Relaxed structures from a DFT study of these cases:
- B in place of one Ru atom in the top plane of the Al/Ru-terminated RuAl(110) surface
- B in place of one Ru atom 2.1 Å below the Al/Ru-terminated RuAl(110) surface
- B in place of one Ru atom 4.2 Å below the Al/Ru-terminated RuAl(110) surface

They can include metastable forms, forms that only their symmetry keeps from distorting, and reference structures, such as a clean host or a free molecule. Many lattices were held, and may come from another functional. Learned potentials proposed many of the starting structures, and made any amorphous part.

A slab (36 Al, 1 B and 35 Ru atoms), relaxed in rev-vdW-DF2 with the first 24 atoms held:
72
Lattice="8.9748 0 0 -2.9916 8.4615 0 0 0 24.1" pbc="T T F"
Ru 4.487 0 5.5
Al 1.994 0.705 5.5
Ru -0.499 1.41 5.5
Al 5.983 2.115 5.5
Ru 3.49 2.821 5.5
Al 0.997 3.526 5.5
Ru -1.496 4.231 5.5
Al 4.986 4.936 5.5
Ru 2.493 5.641 5.5
Al 0 6.346 5.5
Ru -2.493 7.051 5.5
Al 3.989 7.756 5.5
Al 0 0 7.615
Ru 6.482 0.705 7.615
Al 3.989 1.41 7.615
Ru 1.496 2.115 7.615
Al -0.997 2.821 7.615
Ru 5.485 3.526 7.615
Al 2.992 4.231 7.615
Ru 0.499 4.936 7.615
Al -1.994 5.641 7.615
Ru 4.487 6.346 7.615
Al 1.994 7.051 7.615
Ru -0.499 7.756 7.615
Ru 4.481 0 9.717
Al 1.982 0.721 9.686
Ru 8.468 1.413 9.737
Al 5.979 2.12 9.708
Ru 3.49 2.82 9.719
Al 0.996 3.524 9.707
Ru 7.476 4.228 9.738
Al 4.986 4.933 9.708
Ru 2.492 5.638 9.718
Al 0 6.333 9.71
Ru 6.477 7.043 9.737
Al 3.988 7.751 9.717
Ru 6.48 0.723 11.813
Al 3.987 1.421 11.838
Ru 1.477 2.111 11.832
Ru 5.497 3.534 11.842
Al 2.998 4.21 11.831
Ru 0.513 4.912 11.838
Ru 4.503 6.321 11.826
Al 2.005 7.058 11.81
Ru -0.521 7.792 11.77
Al 7.969 2.838 11.882
Al -1.977 5.626 11.881
Al 5.962 8.452 11.868
Al 0.076 6.461 13.723
Ru 4.509 0.01 13.938
Al 1.99 0.681 13.922
Al 5.996 2.135 13.933
Ru 3.485 2.808 13.939
Ru 2.536 5.64 13.925
Al 4.019 7.787 13.877
Ru -0.494 1.439 13.964
Al 1.034 3.527 13.955
Al 5.025 4.9 13.98
Ru 6.477 7.024 13.976
Ru -1.367 4.349 14.229
B -0.522 5.624 15.579
Ru 6.378 0.622 16.022
Ru 1.462 2.02 16.017
Ru 4.213 6.388 16.009
Al 1.797 6.976 16.025
Al 3.903 1.33 16.068
Al 7.897 2.67 16.129
Ru 5.424 3.393 16.08
Al 2.989 4.15 16.051
Ru -0.6 7.567 16.052
Al 5.881 8.414 16.075
Al 6.485 5.642 16.365

A slab (36 Al, 1 B and 35 Ru atoms), relaxed in rev-vdW-DF2 with the first 24 atoms held:
72
Lattice="8.9748 0 0 -2.9916 8.4615 0 0 0 24.1" pbc="T T F"
Ru 4.487 0 5.5
Al 1.994 0.705 5.5
Ru -0.499 1.41 5.5
Al 5.983 2.115 5.5
Ru 3.49 2.821 5.5
Al 0.997 3.526 5.5
Ru -1.496 4.231 5.5
Al 4.986 4.936 5.5
Ru 2.493 5.641 5.5
Al 0 6.346 5.5
Ru -2.493 7.051 5.5
Al 3.989 7.756 5.5
Al 0 0 7.615
Ru 6.482 0.705 7.615
Al 3.989 1.41 7.615
Ru 1.496 2.115 7.615
Al -0.997 2.821 7.615
Ru 5.485 3.526 7.615
Al 2.992 4.231 7.615
Ru 0.499 4.936 7.615
Al -1.994 5.641 7.615
Ru 4.487 6.346 7.615
Al 1.994 7.051 7.615
Ru -0.499 7.756 7.615
Ru 4.487 0.002 9.718
Al 1.995 0.683 9.686
Ru -0.502 1.418 9.735
Al 5.981 2.123 9.708
Ru 3.486 2.813 9.712
Al 0.994 3.54 9.711
Ru 7.479 4.228 9.739
Al 4.986 4.926 9.71
Ru 2.493 5.647 9.717
Al -0.004 6.347 9.708
Ru 6.474 7.043 9.739
Al 3.988 7.761 9.717
Ru 6.479 0.737 11.827
Al 3.99 1.41 11.839
Ru 1.493 2.068 11.768
Ru 5.499 3.526 11.848
Al 2.999 4.216 11.804
Ru 0.498 4.969 11.841
Ru 4.501 6.335 11.814
Al 2.001 7.08 11.821
Ru -0.508 7.753 11.835
Al -0.994 2.846 11.885
Al -1.987 5.623 11.885
Al 5.96 8.455 11.869
Al 1.125 3.474 13.723
Ru 4.48 0.004 13.939
Al 1.981 0.736 13.928
Ru 3.512 2.831 13.94
Al 5.02 4.939 13.937
Ru 2.513 5.657 13.904
Al 4.007 7.769 13.888
Ru 8.454 1.425 13.982
Al 5.991 2.13 13.985
Al 0.005 6.373 13.952
Ru -2.477 7.045 13.967
Ru -1.328 4.217 14.224
B 0.154 3.809 15.581
Ru 6.324 0.521 16.043
Ru 1.321 2.251 16.048
Al 2.867 4.236 16.007
Ru 4.343 6.337 16.019
Al 1.831 6.965 16.016
Ru -0.576 7.841 16.021
Al 3.929 1.453 16.083
Ru 5.357 3.584 16.071
Al 6.839 5.718 16.123
Al 5.883 8.447 16.079
Al 7.619 2.531 16.349

A slab (36 Al, 1 B and 35 Ru atoms), relaxed in rev-vdW-DF2 with the first 24 atoms held:
72
Lattice="8.9748 0 0 -2.9916 8.4615 0 0 0 24.1" pbc="T T F"
Ru 4.487 0 5.5
Al 1.994 0.705 5.5
Ru -0.499 1.41 5.5
Al 5.983 2.115 5.5
Ru 3.49 2.821 5.5
Al 0.997 3.526 5.5
Ru -1.496 4.231 5.5
Al 4.986 4.936 5.5
Ru 2.493 5.641 5.5
Al 0 6.346 5.5
Ru -2.493 7.051 5.5
Al 3.989 7.756 5.5
Al 0 0 7.615
Ru 6.482 0.705 7.615
Al 3.989 1.41 7.615
Ru 1.496 2.115 7.615
Al -0.997 2.821 7.615
Ru 5.485 3.526 7.615
Al 2.992 4.231 7.615
Ru 0.499 4.936 7.615
Al -1.994 5.641 7.615
Ru 4.487 6.346 7.615
Al 1.994 7.051 7.615
Ru -0.499 7.756 7.615
Ru 4.484 0.012 9.727
Al 1.991 0.7 9.722
Ru -0.497 1.41 9.723
Al 5.99 2.116 9.723
Ru 3.493 2.814 9.73
Al 1.007 3.518 9.695
Ru -1.492 4.229 9.719
Al 4.987 4.924 9.696
Ru 2.494 5.64 9.742
Al 0 6.361 9.697
Ru 6.48 7.051 9.718
Al 3.979 7.768 9.693
Al 0.023 0.016 11.847
Ru 6.479 0.676 11.841
Ru 1.501 2.143 11.833
Al 7.958 2.797 11.849
Ru 5.462 3.542 11.831
Ru 0.475 4.928 11.791
Al -1.994 5.64 11.845
Ru 4.504 6.367 11.787
Al 1.99 7.045 11.833
Ru -0.479 7.742 11.842
Al 3.983 1.426 11.865
Al 2.99 4.249 11.851
Ru 4.488 0.009 13.935
Al 1.993 0.701 13.916
Al 5.971 2.137 13.902
Al 0.984 3.482 13.894
Al 5.028 4.92 13.895
Al 0.027 6.336 13.932
Al 3.96 7.701 13.933
Ru 8.459 1.38 13.96
Ru 3.442 2.959 14.033
Ru -1.442 4.238 13.964
Ru 6.451 7.023 13.953
B 2.783 4.834 14.811
Ru 1.003 4.952 15.889
Ru 4.117 6.04 15.908
Ru 6.52 0.766 15.992
Al 6.932 5.612 16.041
Ru -0.547 7.717 16.011
Al 3.991 1.355 16.06
Ru 1.496 1.954 16.069
Al -0.851 2.905 16.059
Ru 5.584 3.419 16.074
Al 5.893 8.333 16.063
Al 1.947 7.255 16.158
Al 3.136 3.793 16.758

A slab (36 Al, 1 B and 35 Ru atoms), relaxed in rev-vdW-DF2 with the first 24 atoms held:
72
Lattice="8.9748 0 0 -2.9916 8.4615 0 0 0 24.1" pbc="T T F"
Ru 4.487 0 5.5
Al 1.994 0.705 5.5
Ru -0.499 1.41 5.5
Al 5.983 2.115 5.5
Ru 3.49 2.821 5.5
Al 0.997 3.526 5.5
Ru -1.496 4.231 5.5
Al 4.986 4.936 5.5
Ru 2.493 5.641 5.5
Al 0 6.346 5.5
Ru -2.493 7.051 5.5
Al 3.989 7.756 5.5
Al 0 0 7.615
Ru 6.482 0.705 7.615
Al 3.989 1.41 7.615
Ru 1.496 2.115 7.615
Al -0.997 2.821 7.615
Ru 5.485 3.526 7.615
Al 2.992 4.231 7.615
Ru 0.499 4.936 7.615
Al -1.994 5.641 7.615
Ru 4.487 6.346 7.615
Al 1.994 7.051 7.615
Ru -0.499 7.756 7.615
Al 1.995 0.705 9.717
Ru -0.496 1.416 9.704
Al 5.978 2.117 9.715
Ru 3.505 2.81 9.717
Al 1.013 3.542 9.718
Ru 7.478 4.208 9.722
Al 4.987 4.935 9.718
Ru 2.496 5.664 9.722
Al -0.014 6.33 9.718
Ru 6.468 7.061 9.717
Al 3.995 7.755 9.715
Ru 1.494 8.455 9.704
Al 3.972 1.445 11.813
Ru 1.443 2.099 11.828
Al 7.952 2.839 11.821
Al 2.979 4.217 11.822
Ru 0.501 4.935 11.848
Al -1.978 5.654 11.823
Al 2.023 7.032 11.821
Ru -0.443 7.772 11.828
Al -2.971 8.425 11.814
Ru 5.486 3.526 11.859
Ru 4.491 6.342 11.858
B 6.484 0.708 12.797
Ru 4.71 0.086 13.82
Ru 8.26 1.325 13.822
Al 1.998 0.704 13.923
Ru 3.463 2.82 13.93
Al 0.965 3.47 13.936
Ru -1.47 4.263 13.935
Ru 2.474 5.608 13.934
Al 0.039 6.401 13.936
Ru -2.46 7.05 13.93
Al 4.989 4.935 14.011
Al 5.912 2.344 14.125
Al 4.066 7.528 14.122
Al 4.003 1.427 16.042
Ru 1.468 2.081 16.015
Al 7.978 2.814 16.043
Ru 0.503 4.935 16.008
Al 2 7.057 16.041
Ru -0.465 7.79 16.016
Al 5.976 8.443 16.041
Ru 6.486 0.704 16.064
Al 2.964 4.196 16.069
Al -1.959 5.674 16.069
Ru 5.483 3.587 16.174
Ru 4.495 6.284 16.172

A slab (36 Al, 1 B and 35 Ru atoms), relaxed in rev-vdW-DF2 with the first 24 atoms held:
72
Lattice="8.9748 0 0 -2.9916 8.4615 0 0 0 24.1" pbc="T T F"
Ru 4.487 0 5.5
Al 1.994 0.705 5.5
Ru -0.499 1.41 5.5
Al 5.983 2.115 5.5
Ru 3.49 2.821 5.5
Al 0.997 3.526 5.5
Ru -1.496 4.231 5.5
Al 4.986 4.936 5.5
Ru 2.493 5.641 5.5
Al 0 6.346 5.5
Ru -2.493 7.051 5.5
Al 3.989 7.756 5.5
Al 0 0 7.615
Ru 6.482 0.705 7.615
Al 3.989 1.41 7.615
Ru 1.496 2.115 7.615
Al -0.997 2.821 7.615
Ru 5.485 3.526 7.615
Al 2.992 4.231 7.615
Ru 0.499 4.936 7.615
Al -1.994 5.641 7.615
Ru 4.487 6.346 7.615
Al 1.994 7.051 7.615
Ru -0.499 7.756 7.615
Al 2.001 0.699 9.716
Ru -0.491 1.419 9.696
Al 5.978 2.111 9.706
Ru 3.511 2.819 9.729
Al 1.014 3.54 9.715
Ru 7.466 4.208 9.736
Al 4.975 4.967 9.72
Ru 2.501 5.668 9.727
Al -0.019 6.319 9.723
Ru 6.458 7.062 9.724
Al 3.988 7.771 9.712
Ru 1.487 8.452 9.7
Al 3.998 1.404 11.814
Ru 1.476 2.09 11.822
Al 7.954 2.782 11.823
Ru 5.469 3.57 11.809
Al 2.988 4.237 11.837
Al 6.973 5.657 11.838
Al 1.959 6.986 11.812
Ru -0.454 7.744 11.831
Al -2.924 8.44 11.805
Ru 0.489 4.887 11.852
Ru 4.417 6.539 11.943
B 6.686 0.103 12.6
Ru 8.315 1.223 13.837
Ru 1.734 8.426 13.828
Al 2.017 0.659 13.926
Al 5.982 2.12 13.873
Ru 3.521 2.764 13.904
Al 0.984 3.4 13.941
Ru 7.486 4.172 13.908
Al 0.039 6.335 13.936
Al 4.998 4.896 13.98
Ru 2.474 5.544 13.98
Ru -2.438 6.998 13.973
Al 4.085 7.451 14.361
Al 3.994 1.316 15.977
Ru 1.503 2.001 16.029
Al -0.932 2.754 15.989
Ru 5.532 3.418 16.023
Ru 0.543 4.868 16.01
Ru -0.463 7.693 16.029
Ru 6.487 0.707 16.088
Al 3.001 4.083 16.071
Al -1.924 5.551 16.061
Al 2.029 7.006 16.112
Al 5.982 8.367 16.12
Ru 4.551 6.113 16.27
